Relaxed structures from a DFT study of Cu on Ge's site in Ge4Se3S (P-1)

They can include metastable forms and reference structures, such as a clean host or a free molecule. Learned potentials proposed many of the starting structures, and made any amorphous part.

A periodic cell (1 Cu, 31 Ge, 8 S and 24 Se atoms, charge +1), relaxed in DD-RSH-CAM:
64
Lattice="-11.7588 0.0165 -0.0215 3.5389 -2.9523 -10.8487 -3.7098 -11.5476 0.0072" pbc="T T T"
Ge -5.929 -13.438 -9.557
Ge -11.739 -13.447 -9.497
Ge -6.988 -7.677 -9.499
Ge -1.053 -7.635 -9.451
Ge -9.29 -10.596 -9.405
Ge -3.503 -10.6 -9.391
Ge -4.549 -4.812 -9.446
Ge 1.37 -4.772 -9.413
Se -6.04 -10.899 -9.286
Se -3.571 -8.04 -9.275
Se -1.162 -5.102 -9.29
Se -8.427 -13.814 -9.234
Se -2.481 -13.793 -9.238
Se 0.014 -10.996 -9.235
Se -9.48 -8.06 -9.197
Se -7.062 -5.147 -9.166
Cu -1.097 -10.2 -7.232
S -4.059 -5.182 -7.08
S -9.958 -5.122 -7.067
Se -1.777 -2.232 -7.051
S -8.864 -10.953 -7.044
S -3.211 -10.956 -7.038
Se -6.515 -8.021 -7.005
Se -0.646 -7.875 -6.952
Se -7.629 -2.188 -7.007
Ge -6.467 -10.578 -6.775
Ge -3.993 -7.594 -6.772
Ge -1.679 -4.785 -6.781
Ge -8.809 -13.35 -6.719
Ge -2.985 -13.292 -6.708
Ge -9.925 -7.532 -6.683
Ge -7.593 -4.722 -6.675
Ge -1.998 -6.965 -4.164
Ge -3.093 -1.161 -4.16
Ge -10.2 -9.686 -4.099
Ge -4.31 -9.742 -4.149
Ge -7.877 -6.922 -4.133
Ge -5.399 -3.961 -4.144
Ge -11.306 -3.946 -4.125
Ge -9.013 -1.136 -4.118
Se -5.348 -6.509 -3.869
Se -10.184 -12.252 -3.848
Se -4.276 -12.301 -3.832
S -1.934 -9.364 -3.764
S -7.816 -9.327 -3.804
Se -11.241 -6.507 -3.834
S -3.015 -3.568 -3.799
S -8.928 -3.543 -3.799
Se -5.943 -3.586 -1.657
Se -3.517 -0.679 -1.658
Se -10.745 -9.353 -1.607
Se -4.849 -9.363 -1.65
Se -8.309 -6.463 -1.616
Se -2.431 -6.456 -1.636
Se -11.841 -3.569 -1.613
Se -9.421 -0.685 -1.602
Ge -13.282 -9.684 -1.415
Ge -7.367 -9.688 -1.427
Ge -4.925 -6.834 -1.352
Ge -8.465 -3.922 -1.42
Ge -2.603 -3.935 -1.425
Ge -6.021 -1.048 -1.355
Ge -10.818 -6.821 -1.321
Ge -0.165 -1.052 -1.33

A periodic cell (1 Cu, 31 Ge, 8 S and 24 Se atoms, net moment 1 μB), relaxed in DD-RSH-CAM:
64
Lattice="-11.7588 0.0165 -0.0215 3.5389 -2.9523 -10.8487 -3.7098 -11.5476 0.0072" pbc="T T T"
Ge -11.734 -13.437 -9.547
Ge -5.91 -13.434 -9.537
Ge -6.968 -7.674 -9.504
Ge -9.283 -10.591 -9.442
Ge -3.486 -10.609 -9.362
Ge -1.041 -7.64 -9.439
Ge -4.53 -4.812 -9.437
Ge 1.364 -4.77 -9.42
Se 0.012 -10.979 -9.29
Se -6.02 -10.897 -9.253
Se -1.167 -5.104 -9.26
Se -8.403 -13.821 -9.221
Se -2.48 -13.789 -9.228
Se -9.462 -8.052 -9.211
Se -3.557 -8.046 -9.239
Se -7.044 -5.144 -9.185
Cu -1.07 -10.216 -7.263
S -8.872 -10.937 -7.066
S -4.053 -5.179 -7.074
S -9.942 -5.117 -7.076
S -3.189 -10.96 -7.012
Se -6.512 -8.009 -7.007
Se -7.626 -2.18 -7.042
Se -1.77 -2.228 -7.038
Se -0.631 -7.885 -6.943
Ge -1.672 -4.776 -6.757
Ge -8.818 -13.331 -6.715
Ge -2.97 -13.296 -6.706
Ge -6.481 -10.564 -6.749
Ge -3.989 -7.591 -6.745
Ge -9.913 -7.53 -6.704
Ge -7.579 -4.713 -6.697
Ge -4.322 -9.754 -4.154
Ge -1.999 -6.967 -4.179
Ge -3.108 -1.165 -4.157
Ge -10.208 -9.686 -4.113
Ge -7.884 -6.925 -4.142
Ge -11.308 -3.954 -4.139
Ge -5.416 -3.969 -4.135
Ge -9.019 -1.143 -4.136
Se -10.19 -12.254 -3.84
Se -4.296 -12.306 -3.823
S -1.947 -9.363 -3.769
S -7.829 -9.33 -3.793
Se -11.244 -6.506 -3.833
Se -5.363 -6.509 -3.835
S -3.036 -3.567 -3.789
S -8.93 -3.546 -3.799
Se -4.857 -9.376 -1.658
Se -2.432 -6.463 -1.654
Se -3.537 -0.679 -1.654
Se -10.758 -9.353 -1.623
Se -8.321 -6.453 -1.628
Se -11.842 -3.574 -1.636
Se -5.958 -3.585 -1.647
Se -9.43 -0.68 -1.625
Ge -13.291 -9.682 -1.421
Ge -7.377 -9.691 -1.416
Ge -8.477 -3.92 -1.419
Ge -2.602 -3.944 -1.414
Ge -4.92 -6.85 -1.311
Ge -10.827 -6.821 -1.318
Ge -6.039 -1.051 -1.346
Ge -0.17 -1.058 -1.317

A periodic cell (1 Cu, 31 Ge, 8 S and 24 Se atoms, charge -1), relaxed in DD-RSH-CAM:
64
Lattice="-11.7588 0.0165 -0.0215 3.5389 -2.9523 -10.8487 -3.7098 -11.5476 0.0072" pbc="T T T"
Ge -11.745 -13.436 -9.602
Ge -5.895 -13.431 -9.514
Ge -9.281 -10.58 -9.489
Ge -6.958 -7.667 -9.505
Se 0 -10.964 -9.371
Ge -1.033 -7.65 -9.401
Ge -4.512 -4.823 -9.427
Ge 1.353 -4.76 -9.421
Ge -3.458 -10.622 -9.318
Se -8.386 -13.836 -9.209
Se -2.495 -13.779 -9.21
Se -6.002 -10.891 -9.228
Se -3.55 -8.056 -9.198
Se -9.454 -8.037 -9.222
Se -7.032 -5.14 -9.204
Se -1.174 -5.105 -9.219
Cu -1.049 -10.233 -7.349
S -8.894 -10.922 -7.096
S -4.056 -5.167 -7.059
S -9.935 -5.103 -7.081
Se -7.629 -2.153 -7.079
S -3.174 -10.944 -6.967
Se -6.515 -8.004 -7.007
Se -1.772 -2.223 -7.017
Se -0.619 -7.901 -6.912
Ge -8.832 -13.31 -6.718
Ge -2.966 -13.285 -6.694
Ge -6.506 -10.56 -6.733
Ge -3.995 -7.578 -6.721
Ge -9.902 -7.523 -6.717
Ge -1.674 -4.768 -6.726
Ge -7.572 -4.689 -6.721
Ge -4.326 -9.768 -4.18
Ge -1.984 -6.986 -4.206
Ge -3.116 -1.183 -4.158
Ge -9.023 -1.144 -4.151
Ge -10.226 -9.684 -4.123
Ge -7.875 -6.928 -4.144
Ge -11.311 -3.962 -4.149
Ge -5.434 -3.98 -4.134
Se -10.197 -12.253 -3.839
Se -4.309 -12.312 -3.814
S -1.951 -9.383 -3.784
S -7.85 -9.337 -3.775
Se -11.231 -6.505 -3.831
Se -5.365 -6.508 -3.796
S -3.059 -3.581 -3.778
S -8.934 -3.543 -3.798
Se -4.852 -9.404 -1.677
Se -2.418 -6.467 -1.686
Se -3.557 -0.677 -1.656
Se -10.758 -9.346 -1.633
Se -8.326 -6.436 -1.638
Se -11.831 -3.589 -1.65
Se -5.964 -3.582 -1.643
Se -9.437 -0.672 -1.648
Ge -13.292 -9.674 -1.43
Ge -7.373 -9.694 -1.402
Ge -2.591 -3.953 -1.402
Ge -8.481 -3.911 -1.419
Ge -4.889 -6.889 -1.255
Ge -10.829 -6.813 -1.308
Ge -6.057 -1.053 -1.346
Ge -0.174 -1.076 -1.3

A periodic cell (1 Cu, 31 Ge, 8 S and 24 Se atoms, charge -2, net moment 1 μB), relaxed in DD-RSH-CAM:
64
Lattice="-11.7588 0.0165 -0.0215 3.5389 -2.9523 -10.8487 -3.7098 -11.5476 0.0072" pbc="T T T"
Ge -11.76 -13.324 -9.563
Ge -5.897 -13.406 -9.529
Ge -6.952 -7.684 -9.519
Ge -9.404 -10.564 -9.435
Ge -1.014 -7.673 -9.418
Ge -4.507 -4.798 -9.423
Ge 1.371 -4.743 -9.415
Ge -3.427 -10.621 -9.29
Se -8.387 -13.809 -9.192
Se -2.498 -13.767 -9.181
Se -5.997 -10.894 -9.17
Se -3.53 -8.056 -9.191
Se -9.451 -8.025 -9.188
Se -7.018 -5.148 -9.202
Se -1.147 -5.107 -9.225
Se -0.073 -10.896 -9.056
S -4.029 -5.176 -7.062
S -9.929 -5.091 -7.061
S -8.882 -10.934 -6.989
S -3.095 -10.921 -6.954
Se -6.496 -7.994 -7.009
Se -7.623 -2.213 -7.044
Se -1.765 -2.219 -7.03
Se -0.646 -7.879 -6.934
Ge -2.977 -13.254 -6.674
Ge -3.964 -7.584 -6.709
Ge -9.94 -7.49 -6.689
Ge -1.645 -4.769 -6.728
Ge -7.554 -4.725 -6.692
Ge -5.123 -1.816 -6.673
Ge -6.458 -10.532 -6.642
Cu -0.827 -10.338 -6.52
Ge -10.412 -10.092 -4.867
Ge -12.641 -12.695 -4.298
Ge -7.821 -7.057 -4.167
Ge -11.309 -3.976 -4.151
Ge -4.429 -9.674 -4.062
Ge -2.021 -6.924 -4.114
Ge -5.404 -3.989 -4.115
Ge -3.117 -1.142 -4.104
Se -10.151 -12.421 -3.903
S -7.665 -9.392 -3.861
Se -4.327 -12.244 -3.789
Se -11.249 -6.496 -3.833
Se -5.313 -6.51 -3.778
S -8.937 -3.612 -3.843
S -3.036 -3.554 -3.752
S -2.034 -9.3 -3.737
Se -10.753 -9.422 -1.927
Se -8.307 -6.516 -1.657
Se -9.401 -0.664 -1.735
Se -2.419 -6.431 -1.594
Se -11.821 -3.566 -1.643
Se -5.976 -3.584 -1.641
Se -3.558 -0.654 -1.621
Ge -7.416 -9.63 -1.521
Se -4.843 -9.36 -1.55
Ge -8.497 -3.976 -1.485
Ge -13.19 -9.677 -1.416
Ge -2.579 -3.904 -1.378
Ge -6.056 -1.019 -1.355
Ge -10.795 -6.982 -1.346
Ge -0.114 -1.053 -1.309
Ge -4.909 -6.837 -1.242

A periodic cell (1 Cu, 31 Ge, 8 S and 24 Se atoms, charge -3), relaxed in DD-RSH-CAM:
64
Lattice="-11.7588 0.0165 -0.0215 3.5389 -2.9523 -10.8487 -3.7098 -11.5476 0.0072" pbc="T T T"
Ge -11.835 -13.263 -9.767
Ge -5.977 -13.361 -9.61
Ge -9.43 -10.522 -9.532
Ge -6.983 -7.628 -9.508
Ge -4.594 -4.777 -9.464
Ge -1.017 -7.663 -9.399
Ge 1.364 -4.746 -9.393
Ge -3.475 -10.603 -9.317
Se -2.535 -13.765 -9.222
Se -0.107 -10.866 -9.161
Se -3.53 -8.048 -9.171
Se -1.156 -5.113 -9.202
Se -8.449 -13.8 -9.148
Se -6.038 -10.867 -9.145
Se -9.465 -8.005 -9.142
Se -7.077 -5.112 -9.092
S -4.041 -5.168 -7.079
Se -7.586 -2.209 -7.062
Se -1.796 -2.22 -7.051
S -8.877 -10.964 -7.039
S -3.128 -10.91 -6.991
Se -6.486 -7.985 -6.995
S -10.002 -5.047 -7.015
Se -0.661 -7.932 -6.922
Ge -3.03 -13.255 -6.718
Cu -0.76 -10.481 -6.664
Ge -3.962 -7.562 -6.688
Ge -1.667 -4.759 -6.713
Ge -6.439 -10.506 -6.606
Ge -9.972 -7.468 -6.597
Ge -5.052 -1.842 -6.634
Ge -7.65 -4.717 -6.52
Ge -10.446 -10.197 -5.214
Ge -12.34 -12.441 -5.062
Ge -7.836 -7.063 -4.075
Ge -1.977 -7.007 -4.071
Ge -11.206 -4.076 -4.147
Ge -5.426 -3.952 -4.08
Ge -3.097 -1.106 -4.077
Se -10.065 -12.365 -4.003
Ge -4.339 -9.707 -4.013
S -8.893 -3.816 -3.888
S -7.584 -9.377 -3.829
Se -11.236 -6.613 -3.759
Se -5.321 -6.47 -3.75
Se -4.304 -12.253 -3.734
S -3.055 -3.525 -3.73
S -1.961 -9.355 -3.611
Se -9.388 -0.687 -1.655
Se -10.724 -9.45 -1.572
Se -8.275 -6.569 -1.56
Se -2.408 -6.405 -1.576
Ge -8.545 -3.999 -1.582
Se -11.786 -3.589 -1.625
Se -6.023 -3.538 -1.637
Se -3.623 -0.644 -1.61
Ge -7.433 -9.62 -1.519
Se -4.842 -9.332 -1.514
Ge -2.545 -3.875 -1.371
Ge -6.159 -0.965 -1.438
Ge -13.179 -9.779 -1.242
Ge -10.77 -6.988 -1.227
Ge -4.901 -6.797 -1.225
Ge -0.042 -1.08 -1.242

A periodic cell (32 Ge, 8 S and 24 Se atoms), relaxed in DD-RSH-CAM:
64
Lattice="-11.7588 0.0165 -0.0215 3.5389 -2.9523 -10.8487 -3.7098 -11.5476 0.0072" pbc="T T T"
Ge -11.756 -13.42 -9.56
Ge -6.953 -7.652 -9.551
Ge -5.879 -13.427 -9.541
Ge -9.309 -10.565 -9.456
Ge -3.432 -10.575 -9.45
Ge -1.076 -7.663 -9.544
Ge -4.522 -4.797 -9.455
Ge 1.359 -4.801 -9.449
Se -8.375 -13.812 -9.222
Se -2.491 -13.817 -9.209
Se -5.956 -10.897 -9.225
Se -0.075 -10.91 -9.215
Se -9.448 -8.031 -9.234
Se -3.57 -8.043 -9.22
Se -7.044 -5.125 -9.234
Se -1.164 -5.134 -9.226
S -8.859 -10.916 -7.078
S -2.983 -10.921 -7.075
S -9.946 -5.135 -7.092
S -4.061 -5.15 -7.081
Se -6.531 -7.986 -7.036
Se -0.661 -7.989 -7.028
Se -7.63 -2.204 -7.049
Se -1.747 -2.215 -7.038
Ge -8.817 -13.324 -6.718
Ge -2.939 -13.325 -6.711
Ge -6.478 -10.529 -6.726
Ge -0.606 -10.533 -6.724
Ge -4.01 -7.555 -6.721
Ge -9.898 -7.541 -6.735
Ge -1.684 -4.758 -6.733
Ge -7.569 -4.745 -6.739
Ge -10.218 -9.741 -4.17
Ge -7.877 -6.954 -4.191
Ge -11.311 -3.963 -4.162
Ge -5.423 -3.973 -4.15
Ge -8.993 -1.159 -4.182
Ge -4.36 -9.734 -4.121
Ge -2.017 -6.946 -4.144
Ge -3.114 -1.166 -4.149
Se -11.254 -6.501 -3.855
Se -10.173 -12.286 -3.848
Se -4.31 -12.278 -3.834
S -7.833 -9.361 -3.807
S -1.977 -9.349 -3.788
Se -5.362 -6.519 -3.84
S -8.932 -3.562 -3.815
S -3.05 -3.574 -3.797
Se -10.738 -9.369 -1.675
Se -8.321 -6.474 -1.677
Se -11.834 -3.584 -1.667
Se -5.965 -3.601 -1.659
Se -9.427 -0.681 -1.674
Se -3.555 -0.674 -1.652
Se -4.87 -9.369 -1.63
Se -2.449 -6.457 -1.642
Ge -13.264 -9.693 -1.444
Ge -7.402 -9.69 -1.427
Ge -8.482 -3.94 -1.444
Ge -2.596 -3.923 -1.421
Ge -10.815 -6.846 -1.343
Ge -4.944 -6.842 -1.32
Ge -6.049 -1.068 -1.342
Ge -0.164 -1.073 -1.333

A periodic cell (1 Cu, 31 Ge, 8 S and 24 Se atoms, charge -2, atomic moments summing to 0.6 μB), relaxed in r2SCAN+rVV10:
64
Lattice="-11.7588 0.0165 -0.0215 3.5389 -2.9523 -10.8487 -3.7098 -11.5476 0.0072" pbc="T T T"
Ge -11.832 -13.268 -9.725
Ge -5.949 -13.373 -9.587
Ge -9.441 -10.543 -9.494
Ge -6.956 -7.659 -9.512
Ge -1.022 -7.706 -9.398
Ge -4.551 -4.777 -9.445
Ge 1.371 -4.764 -9.402
Ge -3.44 -10.597 -9.292
Se -8.427 -13.793 -9.153
Se -2.529 -13.774 -9.198
Se -9.458 -8.014 -9.172
Se -3.537 -8.048 -9.174
Se -1.137 -5.15 -9.195
Se -6 -10.885 -9.124
Se -7.041 -5.136 -9.126
Se -0.098 -10.899 -8.989
S -4.04 -5.162 -7.063
Se -7.576 -2.258 -7.061
S -8.85 -10.957 -7.005
Se -6.487 -7.98 -6.995
S -9.975 -5.122 -7.024
Se -1.746 -2.221 -7.037
S -3.047 -10.91 -6.948
Se -0.656 -7.99 -6.915
Ge -2.989 -13.261 -6.712
Ge -3.962 -7.567 -6.688
Ge -9.962 -7.521 -6.67
Ge -1.652 -4.767 -6.711
Ge -6.403 -10.496 -6.591
Ge -7.601 -4.78 -6.585
Ge -5.045 -1.864 -6.637
Cu -0.75 -10.464 -6.533
Ge -10.356 -10.17 -5.142
Ge -12.408 -12.607 -4.963
Ge -7.89 -7.014 -4.116
Ge -2.014 -6.953 -4.061
Ge -11.268 -4.025 -4.146
Ge -5.418 -3.966 -4.078
Ge -3.09 -1.104 -4.08
Se -10.074 -12.408 -3.986
Ge -4.343 -9.704 -4.008
S -7.715 -9.357 -3.878
S -8.916 -3.657 -3.932
Se -11.259 -6.568 -3.777
Se -5.361 -6.493 -3.765
Se -4.298 -12.254 -3.742
S -1.976 -9.318 -3.656
S -3.041 -3.527 -3.739
Se -9.384 -0.674 -1.75
Se -10.752 -9.415 -1.674
Se -8.319 -6.495 -1.608
Se -2.441 -6.414 -1.554
Ge -8.546 -3.915 -1.584
Se -11.793 -3.569 -1.632
Se -6.017 -3.533 -1.63
Se -3.617 -0.622 -1.613
Ge -7.496 -9.608 -1.545
Se -4.9 -9.315 -1.525
Ge -2.553 -3.879 -1.372
Ge -6.142 -0.964 -1.424
Ge -13.19 -9.768 -1.292
Ge -10.803 -6.957 -1.263
Ge -0.031 -1.057 -1.26
Ge -4.946 -6.784 -1.246

A periodic cell (1 Cu, 31 Ge, 8 S and 24 Se atoms, charge -2, atomic moments summing to 0.6 μB), relaxed in r2SCAN+rVV10:
64
Lattice="-11.7588 0.0165 -0.0215 3.5389 -2.9523 -10.8487 -3.7098 -11.5476 0.0072" pbc="T T T"
Ge -11.753 -13.324 -9.555
Ge -5.873 -13.414 -9.524
Ge -6.94 -7.69 -9.517
Ge -9.39 -10.572 -9.43
Ge -1.003 -7.694 -9.423
Ge -4.5 -4.803 -9.423
Ge 1.387 -4.753 -9.402
Ge -3.382 -10.63 -9.276
Se -8.366 -13.813 -9.201
Se -2.488 -13.775 -9.182
Se -5.951 -10.906 -9.156
Se -3.516 -8.067 -9.19
Se -9.437 -8.03 -9.186
Se -7.008 -5.155 -9.204
Se -1.127 -5.125 -9.213
Se -0.044 -10.908 -8.96
S -4.03 -5.172 -7.055
S -8.858 -10.946 -7.01
Se -6.483 -8.005 -7.009
S -9.928 -5.107 -7.05
Se -7.612 -2.245 -7.044
Se -1.734 -2.224 -7.026
S -2.997 -10.922 -6.926
Se -0.631 -7.923 -6.934
Ge -2.927 -13.271 -6.67
Ge -3.955 -7.588 -6.71
Ge -9.921 -7.516 -6.684
Ge -7.542 -4.756 -6.695
Ge -1.637 -4.765 -6.722
Ge -5.109 -1.832 -6.69
Ge -6.441 -10.537 -6.639
Cu -0.782 -10.327 -6.547
Ge -10.575 -10.12 -5.017
Ge -12.678 -12.686 -4.284
Ge -7.849 -7.049 -4.157
Ge -4.428 -9.665 -4.055
Ge -2.029 -6.906 -4.098
Ge -11.324 -3.963 -4.149
Ge -5.422 -3.984 -4.112
Ge -3.128 -1.128 -4.098
Se -10.193 -12.398 -3.92
S -7.701 -9.374 -3.858
S -8.948 -3.608 -3.854
Se -4.337 -12.231 -3.79
Se -11.261 -6.476 -3.829
Se -5.331 -6.498 -3.78
S -3.043 -3.55 -3.762
S -2.033 -9.289 -3.734
Se -10.775 -9.4 -1.947
Se -9.426 -0.655 -1.727
Se -8.319 -6.501 -1.648
Se -2.43 -6.428 -1.573
Se -11.829 -3.559 -1.642
Se -5.985 -3.564 -1.64
Se -3.589 -0.646 -1.62
Ge -7.438 -9.618 -1.535
Se -4.856 -9.347 -1.545
Ge -8.504 -3.963 -1.493
Ge -13.193 -9.667 -1.404
Ge -2.584 -3.898 -1.386
Ge -6.088 -0.995 -1.38
Ge -10.809 -6.973 -1.347
Ge -4.927 -6.825 -1.256
Ge -0.134 -1.044 -1.311
